Relaxed surfaces of Mg3CdTe4 (Pmn21)

Miller indices refer to the conventional cell with roughly a = 9.1 Å, b = 7.8 Å, c = 7.4 Å. A slab's termination, or an adsorbate's site, needn't be the most stable one. Unless it was free, the lattice is the bulk crystal's, which may come from another functional.

A (010) slab (4 Cd, 12 Mg and 16 Te atoms), relaxed in r2SCAN+rVV10:
32
Lattice="7.3716 0 0 0 9.0116 0 0 0 27.3923" pbc="T T F"
Te 4.438 0 6.734
Te 4.488 4.506 6.733
Mg 6.966 4.506 7.684
Cd 6.927 0 7.755
Mg 3.817 2.267 8.189
Mg 3.817 6.745 8.189
Te 0.99 2.278 8.469
Te 0.99 6.733 8.469
Te 4.686 2.231 10.887
Te 4.686 6.78 10.887
Mg 0.085 2.255 11.119
Mg 0.085 6.756 11.119
Mg 3.797 0 12.275
Cd 3.786 4.506 12.287
Te 1.019 0 12.425
Te 0.963 4.506 12.467
Te 4.649 0 14.925
Te 4.705 4.506 14.968
Cd 0.1 0 15.105
Mg 0.112 4.506 15.118
Mg 3.771 2.25 16.274
Mg 3.771 6.761 16.274
Te 1 2.275 16.505
Te 1 6.737 16.505
Te 4.675 2.228 18.923
Te 4.675 6.784 18.923
Mg 0.132 2.239 19.203
Mg 0.132 6.772 19.203
Cd 3.241 4.506 19.638
Mg 3.281 0 19.709
Te 0.803 0 20.659
Te 0.753 4.506 20.658

A (010) slab (4 Cd, 12 Mg and 16 Te atoms), relaxed in r2SCAN+rVV10:
32
Lattice="7.3716 0 0 0 9.0116 0 0 0 27.3985" pbc="T T F"
Te 4.494 2.225 6.7
Te 4.494 6.787 6.7
Mg 6.967 2.255 7.693
Mg 6.967 6.756 7.693
Mg 3.812 0 8.188
Cd 3.859 4.506 8.186
Te 0.981 0 8.411
Te 0.955 4.506 8.457
Te 4.613 0 10.901
Te 4.677 4.506 10.942
Cd 0.059 0 11.113
Mg 0.081 4.506 11.112
Mg 3.785 2.255 12.293
Mg 3.785 6.756 12.293
Te 1.009 2.276 12.469
Te 1.009 6.736 12.469
Te 4.695 2.23 14.929
Te 4.695 6.782 14.929
Mg 0.1 2.251 15.106
Mg 0.1 6.761 15.106
Mg 3.767 0 16.287
Cd 3.744 4.506 16.286
Te 0.991 0 16.457
Te 0.928 4.506 16.497
Te 4.641 0 18.942
Te 4.667 4.506 18.987
Cd 0.173 0 19.213
Mg 0.126 4.506 19.211
Mg 3.281 2.251 19.706
Mg 3.281 6.761 19.706
Te 0.808 2.281 20.699
Te 0.808 6.73 20.699

A (120) slab (6 Cd, 18 Mg and 24 Te atoms), relaxed in r2SCAN+rVV10:
48
Lattice="7.3716 0 0 0 19.638 0 0 0 24.5164" pbc="T T F"
Te 4.561 1.396 6.854
Te 0.901 4.351 7.234
Mg 7.075 1.956 7.642
Te 4.596 9.143 7.747
Mg 3.427 3.622 7.869
Te 0.867 12.153 8.156
Te 4.542 16.862 8.533
Mg 7.112 9.724 8.563
Cd 3.419 11.385 8.803
Mg 3.87 19.495 9.052
Te 1.029 0.057 9.166
Cd 7.024 17.288 9.531
Mg 0.143 5.197 9.743
Te 4.705 5.15 9.779
Mg 3.826 7.788 10.028
Te 1.019 7.831 10.108
Mg 0.132 12.932 10.698
Te 4.696 12.917 10.777
Mg 3.793 15.58 10.832
Te 1.018 15.533 11.194
Te 4.7 0.905 11.562
Mg 0.125 1.048 11.621
Cd 3.795 3.569 11.93
Te 0.956 3.679 11.968
Te 4.642 8.727 12.548
Cd 0.109 8.837 12.586
Mg 3.811 11.358 12.896
Te 1.014 11.501 12.954
Te 4.704 16.511 13.323
Mg 0.107 16.464 13.684
Te 1.01 19.127 13.74
Mg 3.818 19.112 13.818
Te 4.705 4.575 14.408
Mg 0.14 4.617 14.488
Te 1.019 7.256 14.737
Mg 3.828 7.209 14.774
Cd 3.338 14.756 14.985
Te 4.715 12.349 15.35
Mg 0.184 12.549 15.464
Cd 7.105 1.02 15.713
Mg 3.426 2.681 15.954
Te 0.857 15.182 15.983
Te 4.552 0.252 16.361
Mg 7.113 8.784 16.647
Te 0.91 3.263 16.769
Mg 3.389 10.449 16.875
Te 4.587 8.054 17.282
Te 0.875 11.01 17.663

A (110) slab (4 Cd, 12 Mg and 16 Te atoms), relaxed in r2SCAN+rVV10:
32
Lattice="7.3716 0 0 0 11.9174 0 0 0 25.1889" pbc="T T F"
Te 0.83 2.67 6.823
Te 4.576 11.63 7.435
Cd 3.352 2.148 7.736
Mg 7.099 0.508 8.016
Te 0.88 6.957 8.264
Mg 0.169 4.373 8.906
Te 4.709 4.193 9.131
Mg 3.381 6.589 9.12
Te 1.001 11.045 10.031
Mg 3.803 11.042 10.017
Mg 0.128 8.409 10.468
Te 4.701 8.466 10.604
Te 1.016 3.49 11.466
Mg 3.804 3.385 11.662
Cd 0.093 0.869 12.049
Te 4.634 0.783 12.123
Cd 3.779 7.642 13.14
Te 0.948 7.728 13.066
Mg 0.119 5.126 13.527
Te 4.702 5.021 13.723
Te 1.015 0.045 14.585
Mg 3.814 0.101 14.721
Mg 0.117 9.386 15.172
Te 4.687 9.383 15.158
Mg 7.067 1.922 16.069
Te 1.023 4.317 16.057
Mg 3.855 4.138 16.283
Te 4.566 1.554 16.925
Mg 3.413 8.002 17.173
Cd 7.037 6.362 17.453
Te 0.89 8.798 17.754
Te 4.516 5.84 18.366

A (100) slab (4 Cd, 12 Mg and 16 Te atoms), relaxed in r2SCAN+rVV10 with the first 16 atoms held:
32
Lattice="7.3716 0 0 0 7.7985 0 0 0 30.1773" pbc="T T F"
Te 0.933 2.61 11.75
Mg 3.687 2.606 11.723
Mg 0.001 5.193 11.723
Te 4.619 5.189 11.696
Te 4.617 1.338 13.976
Mg 7.37 1.301 13.976
Te 0.871 6.5 13.976
Cd 3.67 6.506 13.976
Te 0.933 2.61 16.202
Mg 3.687 2.606 16.229
Mg 0.001 5.193 16.229
Te 4.619 5.189 16.256
Te 4.557 1.298 18.482
Cd 7.355 1.292 18.482
Te 0.932 6.46 18.482
Mg 3.684 6.497 18.482
Te 0.828 2.418 6.864
Te 4.518 5.369 6.914
Mg 3.364 3.022 7.611
Mg 7.057 4.76 7.62
Cd 0.061 1.351 9.335
Mg 3.748 6.458 9.331
Te 4.571 1.328 9.42
Te 0.937 6.436 9.419
Te 0.934 2.575 20.816
Te 4.621 5.221 20.759
Mg 3.743 2.572 20.865
Mg 0.054 5.229 20.859
Cd 3.337 6.96 22.547
Mg 7.035 0.878 22.577
Te 4.507 1.523 23.302
Te 0.779 6.312 23.291

A (120) slab (6 Cd, 18 Mg and 24 Te atoms), relaxed in r2SCAN+rVV10:
48
Lattice="7.3716 0 0 0 19.638 0 0 0 24.533" pbc="T T F"
Te 4.516 16.904 6.851
Te 0.899 0.269 7.211
Te 4.596 5.076 7.732
Cd 7.049 17.494 7.682
Mg 3.419 19.157 7.867
Te 0.911 8.033 8.119
Mg 7.114 5.63 8.564
Te 4.58 12.721 8.567
Mg 3.436 7.292 8.777
Mg 3.867 15.347 9.055
Te 1.026 15.508 9.17
Mg 7.058 13.128 9.485
Mg 0.131 1.094 9.73
Te 4.7 1.016 9.799
Te 0.967 3.735 10.146
Cd 3.827 3.713 10.053
Cd 0.14 8.757 10.713
Te 4.643 8.751 10.774
Mg 3.788 11.439 10.85
Te 1.003 11.426 11.18
Te 4.699 16.476 11.53
Mg 0.128 16.562 11.601
Mg 3.813 19.098 11.915
Te 1.018 19.18 11.907
Te 4.704 4.593 12.626
Mg 0.128 4.676 12.618
Mg 3.814 7.211 12.932
Te 1.014 7.297 13.003
Te 4.688 12.347 13.353
Mg 0.103 12.334 13.683
Te 0.958 15.022 13.759
Cd 3.826 15.016 13.82
Te 4.653 0.401 14.387
Cd 0.142 0.422 14.48
Te 1.014 3.119 14.734
Mg 3.817 3.041 14.803
Mg 3.372 10.645 15.048
Te 4.711 8.265 15.363
Mg 0.181 8.427 15.478
Mg 7.122 16.481 15.756
Te 0.894 11.052 15.966
Mg 3.428 18.143 15.969
Te 4.597 15.74 16.414
Mg 7.105 4.616 16.666
Te 0.91 18.698 16.801
Cd 3.363 6.279 16.851
Te 4.584 3.866 17.322
Te 0.83 6.87 17.682

A (110) slab (4 Cd, 12 Mg and 16 Te atoms), relaxed in r2SCAN+rVV10:
32
Lattice="7.3716 0 0 0 11.9174 0 0 0 25.2496" pbc="T T F"
Te 0.882 11.15 6.804
Te 4.574 8.267 7.421
Mg 3.378 10.68 7.72
Mg 7.104 9.031 8.026
Te 0.873 3.569 8.265
Cd 0.205 0.94 8.935
Te 4.669 0.756 9.142
Mg 3.371 3.174 9.139
Cd 3.795 7.678 10.039
Te 0.94 7.665 10.089
Mg 0.111 5.009 10.479
Te 4.687 5.042 10.638
Te 1.008 0.023 11.545
Mg 3.8 11.887 11.697
Mg 0.101 9.36 12.108
Te 4.686 9.311 12.2
Te 1 4.303 13.049
Mg 3.787 4.253 13.141
Mg 0.115 1.727 13.552
Te 4.694 1.673 13.704
Te 1.001 8.572 14.612
Mg 3.797 8.605 14.771
Cd 0.109 5.936 15.21
Te 4.625 5.949 15.161
Te 0.983 0.94 16.108
Mg 7.057 10.44 16.11
Cd 3.89 0.756 16.315
Te 4.559 10.045 16.985
Mg 3.419 4.582 17.224
Mg 7.064 2.934 17.529
Te 0.888 5.347 17.829
Te 4.568 2.463 18.445

A (100) slab (4 Cd, 12 Mg and 16 Te atoms), relaxed in r2SCAN+rVV10:
32
Lattice="7.3716 0 0 0 7.7985 0 0 0 32.4029" pbc="T T F"
Te 4.353 5.292 6.656
Mg 6.741 5.558 7.497
Te 4.557 1.513 8.981
Mg 3.873 6.612 8.975
Te 1.06 6.435 9.391
Cd 7.005 0.979 9.963
Mg 3.855 2.585 11.406
Te 4.646 5.272 11.402
Te 1.058 2.581 11.718
Mg 0.019 5.151 11.675
Te 4.705 1.398 13.808
Cd 3.797 6.522 13.774
Te 0.967 6.463 13.933
Mg 0.102 1.296 14.005
Mg 3.803 2.609 16.144
Te 4.713 5.229 16.124
Te 1.028 2.569 16.279
Mg 0.117 5.19 16.259
Mg 3.788 6.502 18.398
Te 4.652 1.336 18.469
Cd 0.111 1.276 18.629
Te 1.02 6.401 18.595
Mg 3.705 2.648 20.728
Te 4.744 5.218 20.685
Te 0.96 2.526 21.001
Mg 0.169 5.214 20.997
Cd 3.319 6.819 22.44
Te 4.746 1.364 23.012
Mg 0.187 1.187 23.428
Te 0.871 6.286 23.422
Mg 3.056 2.24 24.905
Te 0.667 2.506 25.746

A (010) slab (6 Cd, 18 Mg and 24 Te atoms), relaxed in r2SCAN+rVV10 with the first 16 atoms held:
48
Lattice="7.3716 0 0 0 9.0116 0 0 0 35.1909" pbc="T T F"
Te 4.557 0 14.994
Cd 7.355 0 14.989
Te 4.617 4.506 15.035
Mg 7.37 4.506 14.998
Te 0.933 2.28 16.306
Mg 3.687 2.253 16.302
Te 0.933 6.732 16.306
Mg 3.687 6.759 16.302
Te 4.619 2.226 18.885
Mg 0.001 2.253 18.889
Mg 0.001 6.759 18.889
Te 4.619 6.786 18.885
Te 0.932 0 20.156
Mg 3.684 0 20.193
Te 0.871 4.506 20.196
Cd 3.67 4.506 20.202
Te 4.342 0 6.734
Te 4.396 4.506 6.745
Mg 6.897 4.506 7.632
Cd 6.851 0 7.694
Mg 3.745 2.261 8.207
Mg 3.745 6.751 8.207
Te 0.914 2.275 8.404
Te 0.914 6.736 8.404
Te 4.606 2.231 10.911
Te 4.606 6.781 10.911
Mg 0.01 2.254 11.049
Mg 0.01 6.757 11.049
Te 0.952 0 12.341
Mg 3.737 0 12.322
Cd 3.73 4.506 12.337
Te 0.896 4.506 12.379
Te 4.582 0 22.812
Cd 0.044 0 22.853
Mg 0.052 4.506 22.869
Te 4.638 4.506 22.85
Mg 3.696 2.252 24.142
Mg 3.696 6.76 24.142
Te 0.92 2.275 24.28
Te 0.92 6.736 24.28
Te 4.599 2.23 26.787
Te 4.599 6.781 26.787
Mg 0.059 2.245 26.984
Mg 0.059 6.767 26.984
Cd 3.166 4.506 27.497
Mg 3.211 0 27.559
Te 0.71 0 28.446
Te 0.656 4.506 28.457
